Relaxed crystal structures

MnTi7S24 (P1), relaxed in r2SCAN+rVV10:
{"group": "P1", "cell": {"a": 8.474, "b": 9.592, "c": 8.458, "alpha": 103.16, "beta": 106.92, "gamma": 104.72}, "sites": [["Mn", "1a", 0.176, 0.6355, 0.773], ["Ti", "1a", 0.1257, 0.3476, 0.0048], ["Ti", "1a", 0.6238, 0.6501, 0.2476], ["Ti", "1a", 0.63, 0.352, 0.5], ["Ti", "1a", 0.3719, 0.648, 0.4939], ["Ti", "1a", 0.3806, 0.3434, 0.7521], ["Ti", "1a", 0.8712, 0.6568, 0.9927], ["Ti", "1a", 0.8723, 0.3518, 0.251], ["S", "1a", 0.7882, 0.1838, 0.4164], ["S", "1a", 0.4529, 0.8219, 0.3407], ["S", "1a", 0.086, 0.1758, 0.7153], ["S", "1a", 0.1615, 0.8171, 0.0037], ["S", "1a", 0.3433, 0.5456, 0.9648], ["S", "1a", 0.93, 0.4594, 0.7899], ["S", "1a", 0.2876, 0.1775, 0.9186], ["S", "1a", 0.9426, 0.8469, 0.862], ["S", "1a", 0.5824, 0.1737, 0.211], ["S", "1a", 0.6697, 0.8243, 0.5296], ["S", "1a", 0.8214, 0.5514, 0.4432], ["S", "1a", 0.4146, 0.4477, 0.2919], ["S", "1a", 0.0365, 0.1839, 0.1713], ["S", "1a", 0.7041, 0.8247, 0.0968], ["S", "1a", 0.339, 0.1723, 0.4644], ["S", "1a", 0.428, 0.8259, 0.7802], ["S", "1a", 0.5827, 0.5496, 0.7053], ["S", "1a", 0.172, 0.4446, 0.544], ["S", "1a", 0.5461, 0.1817, 0.6686], ["S", "1a", 0.1929, 0.7992, 0.6027], ["S", "1a", 0.8348, 0.1769, 0.9641], ["S", "1a", 0.9242, 0.8281, 0.279], ["S", "1a", 0.0824, 0.5519, 0.2044], ["S", "1a", 0.6692, 0.4499, 0.0394]]}

Ti7OsS24 (Cm), relaxed in r2SCAN+rVV10:
{"group": "Cm", "cell": {"a": 10.134, "b": 13.491, "c": 9.543, "beta": 113.46}, "sites": [["Ti", "2a", 0, 0, 0], ["Ti", "4b", 0.0086, 0.2543, 0.9972], ["Ti", "4b", 0.1275, 0.1227, 0.6987], ["Ti", "4b", 0.1368, 0.374, 0.6941], ["Os", "2a", 0.5492, 0, 0.0081], ["S", "2a", 0.1711, 0, 0.5331], ["S", "2a", 0.1925, 0, 0.8964], ["S", "2a", 0.4736, 0, 0.5242], ["S", "2a", 0.6749, 0, 0.5246], ["S", "2a", 0.7206, 0, 0.8974], ["S", "2a", 0.9639, 0, 0.5169], ["S", "4b", 0.1683, 0.1233, 0.1719], ["S", "4b", 0.176, 0.2463, 0.531], ["S", "4b", 0.1788, 0.3704, 0.1939], ["S", "4b", 0.2133, 0.25, 0.8987], ["S", "4b", 0.4218, 0.3728, 0.797], ["S", "4b", 0.4331, 0.1177, 0.8036], ["S", "4b", 0.4675, 0.3679, 0.1703], ["S", "4b", 0.4678, 0.1117, 0.1505], ["S", "4b", 0.4709, 0.2491, 0.5208]]}

Ti7NbS24 (Cm), relaxed in r2SCAN+rVV10:
{"group": "Cm", "cell": {"a": 9.99, "b": 13.581, "c": 9.587, "beta": 113.64}, "sites": [["Ti", "2a", 0, 0, 0], ["Ti", "4b", 0.0004, 0.2507, 0.0011], ["Ti", "4b", 0.3675, 0.1254, 0.3057], ["Ti", "4b", 0.3683, 0.3746, 0.3058], ["Nb", "2a", 0.5008, 0, 0.0021], ["S", "2a", 0.0349, 0, 0.477], ["S", "2a", 0.2907, 0, 0.1024], ["S", "2a", 0.3296, 0, 0.4739], ["S", "2a", 0.5346, 0, 0.4771], ["S", "2a", 0.7885, 0, 0.1024], ["S", "2a", 0.8302, 0, 0.4745], ["S", "4b", 0.0349, 0.25, 0.4787], ["S", "4b", 0.0359, 0.3736, 0.8262], ["S", "4b", 0.0377, 0.1251, 0.8309], ["S", "4b", 0.0777, 0.1244, 0.2023], ["S", "4b", 0.0793, 0.3729, 0.2064], ["S", "4b", 0.29, 0.25, 0.1029], ["S", "4b", 0.3296, 0.2501, 0.4744], ["S", "4b", 0.3314, 0.1263, 0.823], ["S", "4b", 0.3333, 0.375, 0.8278]]}

Ti7MoS24 (Cm), relaxed in r2SCAN+rVV10:
{"group": "Cm", "cell": {"a": 9.956, "b": 13.49, "c": 9.595, "beta": 113.44}, "sites": [["Ti", "2a", 0, 0, 0], ["Ti", "4b", 0.0017, 0.2558, 0.0045], ["Ti", "4b", 0.3683, 0.1251, 0.308], ["Ti", "4b", 0.3686, 0.3748, 0.3084], ["Mo", "2a", 0.5029, 0, 0.0071], ["S", "2a", 0.0359, 0, 0.4788], ["S", "2a", 0.2951, 0, 0.1035], ["S", "2a", 0.3277, 0, 0.4743], ["S", "2a", 0.5344, 0, 0.4798], ["S", "2a", 0.785, 0, 0.104], ["S", "2a", 0.8306, 0, 0.4773], ["S", "4b", 0.0353, 0.2501, 0.4815], ["S", "4b", 0.0365, 0.3779, 0.8294], ["S", "4b", 0.0386, 0.1273, 0.8326], ["S", "4b", 0.0772, 0.1239, 0.2018], ["S", "4b", 0.0804, 0.3739, 0.2097], ["S", "4b", 0.2908, 0.2501, 0.1053], ["S", "4b", 0.3287, 0.2499, 0.4761], ["S", "4b", 0.3338, 0.1221, 0.8264], ["S", "4b", 0.334, 0.3729, 0.8296]]}

CrTi7S24 (Cm), relaxed in r2SCAN+rVV10:
{"group": "Cm", "cell": {"a": 10.087, "b": 13.542, "c": 9.519, "beta": 113.68}, "sites": [["Cr", "2a", 0, 0, 0], ["Ti", "2a", 0.4651, 0, 0.9957], ["Ti", "4b", 0.0942, 0.3767, 0.6933], ["Ti", "4b", 0.0986, 0.1256, 0.6908], ["Ti", "4b", 0.4688, 0.2515, 0.9938], ["S", "2a", 0.1372, 0, 0.5218], ["S", "2a", 0.1812, 0, 0.8946], ["S", "2a", 0.4289, 0, 0.5128], ["S", "2a", 0.6355, 0, 0.5259], ["S", "2a", 0.6605, 0, 0.8924], ["S", "2a", 0.9338, 0, 0.5176], ["S", "4b", 0.1333, 0.3754, 0.1691], ["S", "4b", 0.137, 0.2519, 0.5235], ["S", "4b", 0.1392, 0.1268, 0.1774], ["S", "4b", 0.1769, 0.2505, 0.8944], ["S", "4b", 0.3855, 0.1265, 0.7921], ["S", "4b", 0.3938, 0.38, 0.7984], ["S", "4b", 0.4311, 0.1288, 0.1671], ["S", "4b", 0.4311, 0.3845, 0.1519], ["S", "4b", 0.4327, 0.2503, 0.5176]]}

Ti7VS24 (Cm), relaxed in r2SCAN+rVV10:
{"group": "Cm", "cell": {"a": 9.955, "b": 13.563, "c": 9.55, "beta": 113.63}, "sites": [["Ti", "2a", 0, 0, 0], ["Ti", "4b", 0.0014, 0.2517, 0.0035], ["Ti", "4b", 0.3679, 0.3751, 0.3076], ["Ti", "4b", 0.3696, 0.1248, 0.3075], ["V", "2a", 0.5024, 0, 0.0056], ["S", "2a", 0.0358, 0, 0.4801], ["S", "2a", 0.2944, 0, 0.1039], ["S", "2a", 0.3299, 0, 0.4757], ["S", "2a", 0.5363, 0, 0.4812], ["S", "2a", 0.7866, 0, 0.1041], ["S", "2a", 0.8303, 0, 0.4774], ["S", "4b", 0.0361, 0.2499, 0.4809], ["S", "4b", 0.0384, 0.1263, 0.8315], ["S", "4b", 0.0389, 0.3783, 0.8351], ["S", "4b", 0.0781, 0.1239, 0.2032], ["S", "4b", 0.0789, 0.3749, 0.205], ["S", "4b", 0.2909, 0.25, 0.105], ["S", "4b", 0.3301, 0.2497, 0.4766], ["S", "4b", 0.333, 0.3737, 0.8281], ["S", "4b", 0.3355, 0.1217, 0.8318]]}

Ti7RuS24 (Cm), relaxed in r2SCAN+rVV10:
{"group": "Cm", "cell": {"a": 10.123, "b": 13.501, "c": 9.537, "beta": 113.52}, "sites": [["Ti", "2a", 0, 0, 0], ["Ti", "4b", 0.0072, 0.2538, 0.9974], ["Ti", "4b", 0.1285, 0.1227, 0.6991], ["Ti", "4b", 0.1363, 0.3742, 0.6945], ["Ru", "2a", 0.5484, 0, 0.0088], ["S", "2a", 0.1712, 0, 0.5328], ["S", "2a", 0.1933, 0, 0.8972], ["S", "2a", 0.4726, 0, 0.5237], ["S", "2a", 0.6743, 0, 0.5248], ["S", "2a", 0.7203, 0, 0.8973], ["S", "2a", 0.9643, 0, 0.5177], ["S", "4b", 0.1683, 0.1235, 0.1729], ["S", "4b", 0.176, 0.2465, 0.5312], ["S", "4b", 0.1775, 0.37, 0.193], ["S", "4b", 0.2131, 0.25, 0.899], ["S", "4b", 0.4217, 0.3729, 0.797], ["S", "4b", 0.4324, 0.1181, 0.8038], ["S", "4b", 0.467, 0.3686, 0.1707], ["S", "4b", 0.4676, 0.112, 0.151], ["S", "4b", 0.4707, 0.2494, 0.5209]]}

Ti7RuS24 (P1), relaxed in r2SCAN+rVV10:
{"group": "P1", "cell": {"a": 8.481, "b": 9.603, "c": 8.436, "alpha": 102.9, "beta": 107.41, "gamma": 104.63}, "sites": [["Ru", "1a", 0.1752, 0.6418, 0.7658], ["Ti", "1a", 0.1268, 0.3481, 0.0048], ["Ti", "1a", 0.6229, 0.6495, 0.248], ["Ti", "1a", 0.6306, 0.3513, 0.5006], ["Ti", "1a", 0.3732, 0.6501, 0.4958], ["Ti", "1a", 0.3803, 0.3412, 0.7509], ["Ti", "1a", 0.8672, 0.6561, 0.9935], ["Ti", "1a", 0.8753, 0.3506, 0.2527], ["S", "1a", 0.7871, 0.1815, 0.417], ["S", "1a", 0.4515, 0.8194, 0.3367], ["S", "1a", 0.085, 0.1768, 0.7136], ["S", "1a", 0.1549, 0.8133, -0.0037], ["S", "1a", 0.3424, 0.5438, 0.9587], ["S", "1a", 0.9304, 0.461, 0.7917], ["S", "1a", 0.2859, 0.1753, 0.9177], ["S", "1a", 0.9342, 0.8477, 0.8631], ["S", "1a", 0.5835, 0.176, 0.2101], ["S", "1a", 0.6705, 0.8245, 0.5287], ["S", "1a", 0.8263, 0.5514, 0.4473], ["S", "1a", 0.4146, 0.4478, 0.293], ["S", "1a", 0.0388, 0.1843, 0.1725], ["S", "1a", 0.7, 0.8234, 0.0971], ["S", "1a", 0.3401, 0.1695, 0.4628], ["S", "1a", 0.4351, 0.8336, 0.7802], ["S", "1a", 0.5811, 0.5484, 0.7042], ["S", "1a", 0.1679, 0.4414, 0.5407], ["S", "1a", 0.5487, 0.1827, 0.6709], ["S", "1a", 0.2024, 0.8086, 0.5961], ["S", "1a", 0.8361, 0.177, 0.9636], ["S", "1a", 0.9235, 0.8283, 0.2789], ["S", "1a", 0.0838, 0.5522, 0.2047], ["S", "1a", 0.6689, 0.4494, 0.042]]}
